Relaxed structures from a DFT study of P2 adsorbed on Mo(321)

They can include metastable forms and reference structures, such as a clean host or a free molecule. Learned potentials proposed many of the starting structures, and made any amorphous part.

A slab (Mo66P2), relaxed in rev-vdW-DF2 with the first 30 atoms held:
68
Lattice="9.9571 0 0 -1.9914 11.1768 0 0 0 22.5" pbc="T T F"
Mo 0 0 6
Mo 7.966 1.863 6
Mo 5.974 3.726 6
Mo 3.983 5.588 6
Mo 1.991 7.451 6
Mo 0 9.314 6
Mo 2.987 0.532 6.841
Mo 0.996 2.395 6.841
Mo 8.961 4.258 6.841
Mo 6.97 6.121 6.841
Mo 4.978 7.983 6.841
Mo 2.987 9.846 6.841
Mo 5.974 1.065 7.683
Mo 3.983 2.927 7.683
Mo 1.991 4.79 7.683
Mo 0 6.653 7.683
Mo 7.966 8.516 7.683
Mo 5.974 10.379 7.683
Mo 8.961 1.597 8.525
Mo 6.97 3.46 8.525
Mo 4.978 5.322 8.525
Mo 2.987 7.185 8.525
Mo 0.996 9.048 8.525
Mo -0.996 10.911 8.525
Mo 3.983 0.266 9.366
Mo 1.991 2.129 9.366
Mo 0 3.992 9.366
Mo 7.966 5.854 9.366
Mo 5.974 7.717 9.366
Mo 3.983 9.58 9.366
Mo 6.992 0.788 10.225
Mo 4.976 2.658 10.164
Mo 3.006 4.525 10.212
Mo 1.014 6.389 10.213
Mo -0.977 8.246 10.221
Mo 6.992 10.111 10.231
Mo 0.034 1.313 11.078
Mo 8.013 3.166 11.053
Mo 6.02 5.026 11.072
Mo 4.025 6.897 11.066
Mo 2.03 8.757 11.073
Mo 0.039 10.624 11.075
Mo 2.991 1.865 11.859
Mo 1.047 3.727 11.89
Mo -0.96 5.562 11.917
Mo 7.007 7.42 11.917
Mo 5.022 9.282 11.911
Mo 3.001 11.153 11.897
Mo 5.93 2.385 12.661
Mo 7.994 0.509 12.839
Mo 3.986 4.236 12.753
Mo 2.01 6.117 12.773
Mo 0.018 7.976 12.765
Mo 7.991 9.833 12.791
Mo 1.046 1.101 13.477
Mo 8.963 2.949 13.526
Mo 6.929 4.79 13.531
Mo 4.949 6.66 13.482
Mo 2.954 8.512 13.487
Mo 1.017 10.428 13.487
Mo 2.017 3.436 14.228
Mo -0.02 5.314 14.226
Mo 7.944 7.147 14.222
Mo 4.032 1.645 14.338
Mo 5.937 9.004 14.253
Mo 4.012 10.871 14.289
P 7.044 2.138 14.821
P 5.608 1.19 16.219

A slab (Mo66P2), relaxed in rev-vdW-DF2 with the first 30 atoms held:
68
Lattice="9.9571 0 0 -1.9914 11.1768 0 0 0 22.5" pbc="T T F"
Mo 0 0 6
Mo 7.966 1.863 6
Mo 5.974 3.726 6
Mo 3.983 5.588 6
Mo 1.991 7.451 6
Mo 0 9.314 6
Mo 2.987 0.532 6.841
Mo 0.996 2.395 6.841
Mo 8.961 4.258 6.841
Mo 6.97 6.121 6.841
Mo 4.978 7.983 6.841
Mo 2.987 9.846 6.841
Mo 5.974 1.065 7.683
Mo 3.983 2.927 7.683
Mo 1.991 4.79 7.683
Mo 0 6.653 7.683
Mo 7.966 8.516 7.683
Mo 5.974 10.379 7.683
Mo 8.961 1.597 8.525
Mo 6.97 3.46 8.525
Mo 4.978 5.322 8.525
Mo 2.987 7.185 8.525
Mo 0.996 9.048 8.525
Mo -0.996 10.911 8.525
Mo 3.983 0.266 9.366
Mo 1.991 2.129 9.366
Mo 0 3.992 9.366
Mo 7.966 5.854 9.366
Mo 5.974 7.717 9.366
Mo 3.983 9.58 9.366
Mo 6.992 0.794 10.21
Mo 4.995 2.649 10.197
Mo 2.997 4.516 10.205
Mo 1.01 6.37 10.228
Mo -0.971 8.234 10.227
Mo 7 10.107 10.209
Mo 7.992 3.182 11.044
Mo 6.004 5.027 11.041
Mo 0.034 1.322 11.088
Mo 4.012 6.899 11.073
Mo 2.024 8.752 11.07
Mo 0.034 10.623 11.08
Mo 3.029 1.84 11.904
Mo 1.043 3.7 11.909
Mo 6.984 7.429 11.889
Mo 5.021 9.296 11.894
Mo 3.022 11.14 11.895
Mo -0.972 5.56 11.952
Mo 7.99 0.519 12.733
Mo 6.007 2.372 12.736
Mo 4.068 4.263 12.721
Mo 2.041 6.094 12.788
Mo 0.033 7.942 12.794
Mo 7.999 9.854 12.766
Mo 8.878 2.911 13.544
Mo 6.927 4.782 13.526
Mo 4.973 6.698 13.475
Mo 2.946 8.53 13.492
Mo 0.968 10.392 13.487
Mo 0.999 1.085 13.563
Mo 4.001 1.596 14.215
Mo 2.134 3.47 14.248
Mo 5.958 9.064 14.227
Mo 3.965 10.885 14.192
Mo 0.031 5.196 14.31
Mo 7.901 7.288 14.266
P 0.276 2.659 15.516
P 7.958 5.329 15.666

A slab (Mo66P2), relaxed in rev-vdW-DF2 with the first 30 atoms held:
68
Lattice="9.9571 0 0 -1.9914 11.1768 0 0 0 22.5" pbc="T T F"
Mo 0 0 6
Mo 7.966 1.863 6
Mo 5.974 3.726 6
Mo 3.983 5.588 6
Mo 1.991 7.451 6
Mo 0 9.314 6
Mo 2.987 0.532 6.841
Mo 0.996 2.395 6.841
Mo 8.961 4.258 6.841
Mo 6.97 6.121 6.841
Mo 4.978 7.983 6.841
Mo 2.987 9.846 6.841
Mo 5.974 1.065 7.683
Mo 3.983 2.927 7.683
Mo 1.991 4.79 7.683
Mo 0 6.653 7.683
Mo 7.966 8.516 7.683
Mo 5.974 10.379 7.683
Mo 8.961 1.597 8.525
Mo 6.97 3.46 8.525
Mo 4.978 5.322 8.525
Mo 2.987 7.185 8.525
Mo 0.996 9.048 8.525
Mo -0.996 10.911 8.525
Mo 3.983 0.266 9.366
Mo 1.991 2.129 9.366
Mo 0 3.992 9.366
Mo 7.966 5.854 9.366
Mo 5.974 7.717 9.366
Mo 3.983 9.58 9.366
Mo 6.997 0.79 10.204
Mo 4.997 2.657 10.205
Mo 3.002 4.524 10.211
Mo 1.002 6.394 10.247
Mo -0.967 8.229 10.229
Mo 6.993 10.107 10.222
Mo 0.047 1.306 11.06
Mo 8.011 3.166 11.06
Mo 6.012 5.029 11.061
Mo 4.018 6.897 11.059
Mo 2.017 8.757 11.086
Mo 0.034 10.605 11.066
Mo 3.027 1.858 11.885
Mo 1.029 3.698 11.896
Mo -0.976 5.569 11.933
Mo 6.995 7.443 11.871
Mo 5.035 9.295 11.878
Mo 3.039 11.15 11.897
Mo 6.007 2.377 12.742
Mo 7.987 0.526 12.774
Mo 4.012 4.24 12.755
Mo 2.033 6.055 12.776
Mo 7.998 9.821 12.763
Mo 0.026 7.973 12.908
Mo 0.957 1.101 13.488
Mo 8.935 2.889 13.494
Mo 6.951 4.788 13.472
Mo 4.95 6.637 13.474
Mo 3.045 8.477 13.5
Mo 0.98 10.519 13.518
Mo 3.984 1.622 14.217
Mo 5.933 9.048 14.227
Mo 3.988 10.914 14.218
Mo 1.979 3.409 14.25
Mo 0.036 5.178 14.253
Mo 7.751 7.182 14.274
P 1.309 8.773 15.126
P -0.163 7.195 15.541
